Relaxed surfaces of Al8SbAs7 (F-43m)

Miller indices refer to the conventional cell with roughly a = 11.6 Å. A slab's termination, or an adsorbate's site, needn't be the most stable one. Unless it was free, the lattice is the bulk crystal's, which may come from another functional.

A (110) slab (16 Al, 14 As and 2 Sb atoms), relaxed in r2SCAN with the first 16 atoms held:
32
Lattice="8.1208 0 0 0 11.4845 0 0 0 20.4517" pbc="T T F"
Sb 0 0 9.251
Al 2.111 1.493 9.251
Al 6.009 1.493 9.251
As 0 5.742 9.251
As 4.06 5.747 9.251
Al 2.025 7.174 9.251
Al 6.096 7.174 9.251
As 4.06 11.479 9.251
Al 4.06 4.249 11.2
As 2.027 2.871 11.285
As 6.094 2.871 11.285
Al 0 4.311 11.276
As 2.034 8.613 11.278
As 6.087 8.613 11.278
Al 4.06 10.053 11.287
Al 0 9.992 11.363
As 2.046 2.717 7.096
As 6.075 2.717 7.096
As 2.073 8.342 7.074
As 6.048 8.342 7.074
Al 0 9.46 7.624
Al 0 3.855 7.738
Al 4.06 3.906 7.692
Al 4.06 9.579 7.726
Al 2.022 0.969 12.785
Al 6.098 0.969 12.785
Al 1.991 6.752 12.824
Al 6.13 6.752 12.824
As 0 5.55 13.402
As 4.06 11.3 13.413
As 0 11.301 13.47
Sb 4.06 5.432 13.669

A (110) slab (16 Al, 14 As and 2 Sb atoms), relaxed in r2SCAN with the first 16 atoms held:
32
Lattice="8.1208 0 0 0 11.4845 0 0 0 20.4517" pbc="T T F"
Sb 4.06 5.432 5.533
As 0 11.301 5.732
As 0 5.55 5.799
As 4.06 11.3 5.788
Al 2.022 0.969 6.416
Al 6.098 0.969 6.416
Al 1.991 6.752 6.378
Al 6.13 6.752 6.378
Al 0 9.992 7.839
As 2.027 2.871 7.917
As 6.094 2.871 7.917
Al 0 4.311 7.926
As 2.034 8.613 7.924
As 6.087 8.613 7.924
Al 4.06 10.053 7.915
Al 4.06 4.249 8.001
As 0 5.766 9.941
As 4.06 5.786 9.927
As 4.06 0.006 9.979
Al 2.025 7.202 10.01
Al 6.096 7.202 10.01
Sb 0 11.48 10.047
Al 2.119 1.545 10.057
Al 6.002 1.545 10.057
Al 0 3.916 11.495
Al 4.06 3.988 11.535
Al 4.06 9.598 11.512
Al 0 9.446 11.642
As 2.053 2.805 12.174
As 6.068 2.805 12.174
As 2.084 8.344 12.187
As 6.037 8.344 12.187

A (110) slab with O added as an adsorbate (16 Al, 14 As, 1 O and 2 Sb atoms), relaxed in r2SCAN with the first 16 atoms held:
33
Lattice="8.1208 0 0 0 11.4845 0 0 0 20.4517" pbc="T T F"
Sb 4.06 5.432 5.533
As 0 11.301 5.732
As 0 5.55 5.799
As 4.06 11.3 5.788
Al 2.022 0.969 6.416
Al 6.098 0.969 6.416
Al 1.991 6.752 6.378
Al 6.13 6.752 6.378
Al 0 9.992 7.839
As 2.027 2.871 7.917
As 6.094 2.871 7.917
Al 0 4.311 7.926
As 2.034 8.613 7.924
As 6.087 8.613 7.924
Al 4.06 10.053 7.915
Al 4.06 4.249 8.001
As 4.145 5.75 9.939
Al 2.149 7.162 9.906
As 0.054 5.832 9.997
As 3.999 11.448 9.993
Al 2.087 1.522 10.059
Al 5.964 1.497 10.057
Al 6.124 7.273 10.058
Sb 8.09 11.428 10.062
O 2.557 8.383 11.12
Al 0.022 3.922 11.49
Al 4.081 3.945 11.537
Al 3.815 9.603 11.63
Al 7.879 9.647 11.965
As 2.057 2.791 12.172
As 6.097 2.782 12.162
As 5.856 8.367 12.25
As 1.869 8.767 12.944

A (110) slab with O added as an adsorbate (16 Al, 14 As, 1 O and 2 Sb atoms), relaxed in r2SCAN with the first 16 atoms held:
33
Lattice="8.1208 0 0 0 11.4845 0 0 0 20.4517" pbc="T T F"
As 2.046 2.717 5.846
As 6.075 2.717 5.846
As 2.073 8.342 5.824
As 6.048 8.342 5.824
Al 4.06 3.906 6.442
Al 0 9.46 6.374
Al 0 3.855 6.488
Al 4.06 9.579 6.476
Sb 0 0 8.001
Al 2.111 1.493 8.001
Al 6.009 1.493 8.001
As 0 5.742 8.001
As 4.06 5.747 8.001
Al 2.025 7.174 8.001
Al 6.096 7.174 8.001
As 4.06 11.479 8.001
As 2.071 2.9 10.025
As 2.029 8.642 9.992
As 6.102 2.921 10.052
Al 0.047 4.325 10.063
Al 4.076 4.374 10.133
As 6.085 8.571 10.079
Al 4.068 10.066 10.128
Al 8.103 10.012 10.22
Al 2.044 1.011 11.54
Al 6.114 1.013 11.544
Al 6.311 6.696 11.614
Al 1.862 7.064 11.784
As 0.152 5.481 12.218
As 4.078 11.35 12.212
As 0.018 11.361 12.277
Sb 4.327 5.368 12.685
O 3.171 6.993 12.846

A (110) slab with O added as an adsorbate (16 Al, 14 As, 1 O and 2 Sb atoms), relaxed in r2SCAN with the first 16 atoms held:
33
Lattice="8.1208 0 0 0 11.4845 0 0 0 20.4517" pbc="T T F"
As 2.046 2.717 5.846
As 6.075 2.717 5.846
As 2.073 8.342 5.824
As 6.048 8.342 5.824
Al 4.06 3.906 6.442
Al 0 9.46 6.374
Al 0 3.855 6.488
Al 4.06 9.579 6.476
Sb 0 0 8.001
Al 2.111 1.493 8.001
Al 6.009 1.493 8.001
As 0 5.742 8.001
As 4.06 5.747 8.001
Al 2.025 7.174 8.001
Al 6.096 7.174 8.001
As 4.06 11.479 8.001
As 6.166 2.871 10.043
Al 4.197 4.327 10.029
As 2.108 2.976 10.095
Al 0.035 4.393 10.126
As 2.007 8.569 10.062
As 6.017 8.566 10.053
Al 4.031 10.053 10.111
Al 8.078 9.96 10.225
O 4.6 5.505 11.277
Al 2.049 1.026 11.545
Al 6.118 0.978 11.548
Al 5.877 6.741 11.672
Al 1.745 6.991 11.905
As 4.068 11.338 12.202
As 7.946 5.592 12.259
As 0.029 11.345 12.266
Sb 3.859 6.047 13.249

A (110) slab with O added as an adsorbate (16 Al, 14 As, 1 O and 2 Sb atoms, net moment 0.6 μB), relaxed in r2SCAN with the first 16 atoms held:
33
Lattice="8.1208 0 0 0 11.4845 0 0 0 20.4517" pbc="T T F"
Sb 4.06 5.432 5.533
As 0 11.301 5.732
As 0 5.55 5.799
As 4.06 11.3 5.788
Al 2.022 0.969 6.416
Al 6.098 0.969 6.416
Al 1.991 6.752 6.378
Al 6.13 6.752 6.378
Al 0 9.992 7.839
As 2.027 2.871 7.917
As 6.094 2.871 7.917
Al 0 4.311 7.926
As 2.034 8.613 7.924
As 6.087 8.613 7.924
Al 4.06 10.053 7.915
Al 4.06 4.249 8.001
As 0.006 5.774 9.915
As 4.064 5.833 9.905
Al 2.023 7.208 10.013
Al 6.108 7.205 10.013
Sb 8.118 0.094 10.07
As 4.06 11.26 10.064
Al 2.449 1.845 10.208
Al 5.67 1.852 10.202
O 4.057 2.668 10.18
Al 4.037 3.918 11.485
Al 0.026 4.048 11.618
Al 4.066 9.391 11.583
Al 0.006 9.466 11.615
As 2.023 8.266 12.233
As 6.109 8.267 12.231
As 1.97 2.953 12.385
As 6.157 3.004 12.352

A (110) slab with S added as an adsorbate (16 Al, 14 As, 1 S and 2 Sb atoms), relaxed in r2SCAN with the first 16 atoms held:
33
Lattice="8.1208 0 0 0 11.4845 0 0 0 20.4517" pbc="T T F"
As 2.046 2.717 5.846
As 6.075 2.717 5.846
As 2.073 8.342 5.824
As 6.048 8.342 5.824
Al 4.06 3.906 6.442
Al 0 9.46 6.374
Al 0 3.855 6.488
Al 4.06 9.579 6.476
Sb 0 0 8.001
Al 2.111 1.493 8.001
Al 6.009 1.493 8.001
As 0 5.742 8.001
As 4.06 5.747 8.001
Al 2.025 7.174 8.001
Al 6.096 7.174 8.001
As 4.06 11.479 8.001
As 6.079 2.896 10.025
As 6.061 8.612 9.997
As 2.046 2.946 10.061
Al 8.086 4.341 10.079
Al 4.1 4.38 10.089
As 2.028 8.545 10.094
Al 4.042 10.056 10.13
Al 0 9.983 10.225
Al 2.016 1.022 11.541
Al 6.083 1.004 11.541
Al 1.76 6.66 11.624
Al 6.122 7.062 11.839
As 7.884 5.504 12.234
As 4.045 11.353 12.209
As 8.112 11.36 12.266
Sb 3.708 5.22 12.658
S 4.663 7.398 13.41

A (110) slab with S added as an adsorbate (16 Al, 14 As, 1 S and 2 Sb atoms), relaxed in r2SCAN with the first 16 atoms held:
33
Lattice="8.1208 0 0 0 11.4845 0 0 0 20.4517" pbc="T T F"
Sb 4.06 5.432 5.533
As 0 11.301 5.732
As 0 5.55 5.799
As 4.06 11.3 5.788
Al 2.022 0.969 6.416
Al 6.098 0.969 6.416
Al 1.991 6.752 6.378
Al 6.13 6.752 6.378
Al 0 9.992 7.839
As 2.027 2.871 7.917
As 6.094 2.871 7.917
Al 0 4.311 7.926
As 2.034 8.613 7.924
As 6.087 8.613 7.924
Al 4.06 10.053 7.915
Al 4.06 4.249 8.001
As 4.073 0.037 9.919
As 4.035 5.777 9.922
Al 6.042 1.53 10.045
As 8.097 5.785 9.96
Al 2.015 7.22 9.985
Al 6.041 7.209 10.002
Al 2.106 1.53 10.072
Sb 0.013 11.395 10.096
Al 8.116 3.916 11.496
Al 4.049 3.971 11.525
Al 7.879 9.316 11.668
Al 4.114 9.924 11.733
As 2.043 2.799 12.18
As 6.064 2.792 12.159
As 5.79 8.281 12.21
As 1.63 7.94 12.343
S 2.409 9.989 13.101

A (110) slab with S added as an adsorbate (16 Al, 14 As, 1 S and 2 Sb atoms), relaxed in r2SCAN with the first 16 atoms held:
33
Lattice="8.1208 0 0 0 11.4845 0 0 0 20.4517" pbc="T T F"
As 2.046 2.717 5.846
As 6.075 2.717 5.846
As 2.073 8.342 5.824
As 6.048 8.342 5.824
Al 4.06 3.906 6.442
Al 0 9.46 6.374
Al 0 3.855 6.488
Al 4.06 9.579 6.476
Sb 0 0 8.001
Al 2.111 1.493 8.001
Al 6.009 1.493 8.001
As 0 5.742 8.001
As 4.06 5.747 8.001
Al 2.025 7.174 8.001
Al 6.096 7.174 8.001
As 4.06 11.479 8.001
As 6.039 2.905 10.031
Al 8.063 4.33 10.009
As 6.129 8.587 10.029
As 2.027 2.94 10.064
As 2.047 8.548 10.054
Al 4.069 10.029 10.111
Al 4.059 4.401 10.162
Al 0.033 9.991 10.231
Al 2.024 1.012 11.539
Al 6.101 1.004 11.535
Al 2.037 6.831 11.8
Al 6.292 7.006 11.865
As 4.063 11.336 12.186
As 0.404 5.061 12.325
As 0.005 11.363 12.277
Sb 4.23 5.571 12.599
S 0.018 7.274 13.123

A (110) slab with S added as an adsorbate (16 Al, 14 As, 1 S and 2 Sb atoms), relaxed in r2SCAN with the first 16 atoms held:
33
Lattice="8.1208 0 0 0 11.4845 0 0 0 20.4517" pbc="T T F"
As 2.046 2.717 5.846
As 6.075 2.717 5.846
As 2.073 8.342 5.824
As 6.048 8.342 5.824
Al 4.06 3.906 6.442
Al 0 9.46 6.374
Al 0 3.855 6.488
Al 4.06 9.579 6.476
Sb 0 0 8.001
Al 2.111 1.493 8.001
Al 6.009 1.493 8.001
As 0 5.742 8.001
As 4.06 5.747 8.001
Al 2.025 7.174 8.001
Al 6.096 7.174 8.001
As 4.06 11.479 8.001
As 6.073 2.926 9.991
As 6.073 8.603 10.03
As 2.037 2.841 10.072
Al 0.016 4.324 10.083
Al 4.042 4.335 10.141
As 2.011 8.632 10.057
Al 4.064 10.067 10.053
Al 8.071 10.035 10.246
Al 1.828 0.931 11.599
Al 1.98 6.788 11.619
Al 6.121 6.778 11.613
Al 6.084 1.328 11.798
As 8.113 5.569 12.196
As 3.562 10.882 12.329
As 7.904 11.344 12.339
Sb 4.05 5.522 12.565
S 4.317 1.461 13.099

A (110) slab (16 Al, 14 As and 2 Sb atoms), relaxed in r2SCAN with the first 16 atoms held:
32
Lattice="8.1208 0 0 0 11.4845 0 0 0 20.4517" pbc="T T F"
As 2.046 2.717 5.846
As 6.075 2.717 5.846
As 2.073 8.342 5.824
As 6.048 8.342 5.824
Al 4.06 3.906 6.442
Al 0 9.46 6.374
Al 0 3.855 6.488
Al 4.06 9.579 6.476
Sb 0 0 8.001
Al 2.111 1.493 8.001
Al 6.009 1.493 8.001
As 0 5.742 8.001
As 4.06 5.747 8.001
Al 2.025 7.174 8.001
Al 6.096 7.174 8.001
As 4.06 11.479 8.001
As 2.039 2.909 10.036
As 6.083 2.909 10.036
As 2.043 8.61 10.042
As 6.079 8.609 10.042
Al 0.001 4.34 10.089
Al 4.061 4.345 10.122
Al 4.061 10.072 10.108
Al 0 10 10.231
Al 2.024 1.015 11.546
Al 6.099 1.015 11.546
Al 1.989 6.784 11.623
Al 6.134 6.783 11.622
As 0.001 5.576 12.208
As 4.062 11.349 12.201
As 0.001 11.363 12.281
Sb 4.062 5.512 12.556
